Relaxed structures: F-43m ZnS(110) on Cmcm CaPtO3(110)

2 cells of ZnS(110) on 1 of CaPtO3(110), with [001] along [1-10]; the film is strained by −3.1% and −3.8% in the plane and +2.9% along its normal. The learned potential PET-MAD placed the film on the substrate, for up to three pairs of terminations. DFT then relaxed up to 6 Å on each side of the interface, with the rest of the substrate held and the rest of the film rigid, and the same atoms of each slab alone.

The strained slab of F-43m ZnS(110) alone (20 S and 20 Zn atoms), relaxed in r2SCAN+rVV10:
40
Lattice="5.169 0 0 0 7.3569 0 0 0 32" pbc="T T F"
S 0.735 3.676 7.027
S 0.735 7.355 7.027
Zn 4.804 1.837 7.625
Zn 4.804 5.516 7.625
Zn 1.826 3.675 9.058
Zn 1.826 7.354 9.058
S 3.195 1.836 9.2
S 3.195 5.514 9.2
Zn 4.447 1.833 11.145
S 0.642 3.672 11.089
Zn 4.447 5.511 11.145
S 0.642 7.351 11.088
S 3.199 1.829 13.07
Zn 1.845 3.668 13.07
S 3.199 5.507 13.07
Zn 1.845 7.346 13.07
Zn 4.429 1.829 15.025
S 0.615 3.668 15.025
Zn 4.429 5.507 15.025
S 0.615 7.346 15.025
S 3.199 1.829 16.98
Zn 1.845 3.668 16.98
S 3.199 5.507 16.98
Zn 1.845 7.346 16.98
Zn 4.429 1.829 18.935
S 0.615 3.668 18.934
Zn 4.429 5.507 18.935
S 0.615 7.346 18.934
S 3.221 1.834 20.913
Zn 1.86 3.674 20.855
S 3.221 5.513 20.913
Zn 1.86 7.352 20.855
S 0.606 3.677 22.797
S 0.606 7.356 22.797
Zn 4.408 1.838 22.938
Zn 4.408 5.516 22.938
Zn 2.222 0 24.362
Zn 2.222 3.679 24.362
S 3.313 1.839 24.959
S 3.313 5.517 24.959

The interface (16 Ca, 48 O, 16 Pt, 20 S and 20 Zn atoms), relaxed in r2SCAN+rVV10:
120
Lattice="5.169 0 0 0 7.3569 0 0 0 56" pbc="T T F"
O 0.733 0.928 6.605
O 3.147 4.321 7.162
Ca 4.322 2.398 7.274
O 0.853 5.71 7.86
Pt 1.425 0.264 8.224
Pt 1.645 3.95 8.289
O 2.377 2.01 8.398
Ca 4.006 5.598 8.88
O 5.018 0.347 9.431
O 5.011 3.416 9.353
O 2.263 7.033 10.124
O 2.223 3.99 10.194
Ca 3.392 1.832 10.462
O 4.973 5.515 10.99
Pt 0.545 3.674 11.262
Pt 0.584 7.351 11.272
O 1.341 1.837 11.498
Ca 2.92 5.553 11.971
O 4.042 0.347 12.365
O 4.042 3.331 12.365
O 1.294 4.026 13.137
O 1.294 7.009 13.137
Ca 2.44 1.839 13.503
O 3.996 5.518 13.999
Pt 4.775 0 14.248
Pt 4.775 3.679 14.248
O 0.385 1.839 14.496
Ca 1.94 5.518 14.993
O 3.087 0.347 15.358
O 3.087 3.331 15.358
O 0.339 4.026 16.131
O 0.339 7.009 16.131
Ca 1.485 1.839 16.496
O 3.041 5.518 16.993
Pt 3.82 0 17.241
Pt 3.82 3.679 17.241
O 4.599 1.839 17.49
Ca 0.986 5.518 17.986
O 2.132 0.347 18.352
O 2.132 3.331 18.352
O 4.553 4.026 19.124
O 4.553 7.009 19.124
Ca 0.53 1.839 19.49
O 2.086 5.518 19.986
Pt 2.865 0 20.235
Pt 2.865 3.679 20.235
O 3.644 1.839 20.483
Ca 0.03 5.518 20.979
O 1.177 0.347 21.345
O 1.177 3.331 21.345
O 3.598 4.026 22.117
O 3.598 7.009 22.117
Ca 4.744 1.839 22.483
O 1.131 5.518 22.979
Pt 1.91 0 23.228
Pt 1.91 3.679 23.228
O 2.689 1.839 23.477
Ca 4.245 5.518 23.973
O 0.222 0.347 24.338
O 0.222 3.331 24.338
O 2.645 4.02 25.111
O 2.643 7.006 25.101
Ca 3.792 1.82 25.482
O 0.198 5.508 25.952
Pt 0.967 3.667 26.214
Pt 0.964 7.349 26.212
O 1.743 1.83 26.478
Ca 3.368 5.539 26.962
O 4.475 3.326 27.346
O 4.481 0.336 27.407
O 1.766 6.957 28.002
O 1.699 3.992 28.069
Ca 2.822 1.711 28.494
O 4.494 5.522 29.036
Pt 0.01 3.627 29.232
Pt 0.244 7.351 29.315
O 0.881 1.857 29.558
Ca 2.408 5.223 29.806
O 3.41 3.2 30.101
O 1.662 7.063 30.673
S 4.294 0.299 31.318
S 0.442 4.015 31.616
Zn 3.801 2.497 31.82
Zn 4.265 5.655 32.355
Zn 1.37 0.319 32.453
S 2.504 1.993 33.61
S 2.482 5.844 33.709
Zn 1.352 3.889 33.904
S 0.062 0.21 35.451
Zn 3.764 1.896 35.619
S 4.978 3.884 35.563
Zn 3.776 5.874 35.669
Zn 1.096 0.202 37.514
S 2.45 2.042 37.514
Zn 1.096 3.881 37.514
S 2.45 5.72 37.514
S 5.035 0.202 39.469
Zn 3.68 2.042 39.469
S 5.035 3.881 39.469
Zn 3.68 5.72 39.469
Zn 1.096 0.202 41.424
S 2.45 2.042 41.424
Zn 1.096 3.881 41.424
S 2.45 5.72 41.424
S 5.035 0.202 43.379
Zn 3.68 2.042 43.379
S 5.035 3.881 43.379
Zn 3.68 5.72 43.379
Zn 1.111 0.208 45.299
Zn 1.111 3.887 45.299
S 2.473 2.047 45.357
S 2.473 5.726 45.357
S 5.026 0.212 47.241
S 5.026 3.89 47.241
Zn 3.659 2.051 47.382
Zn 3.659 5.729 47.382
Zn 1.473 0.213 48.807
Zn 1.473 3.892 48.807
S 2.564 2.051 49.403
S 2.564 5.73 49.403
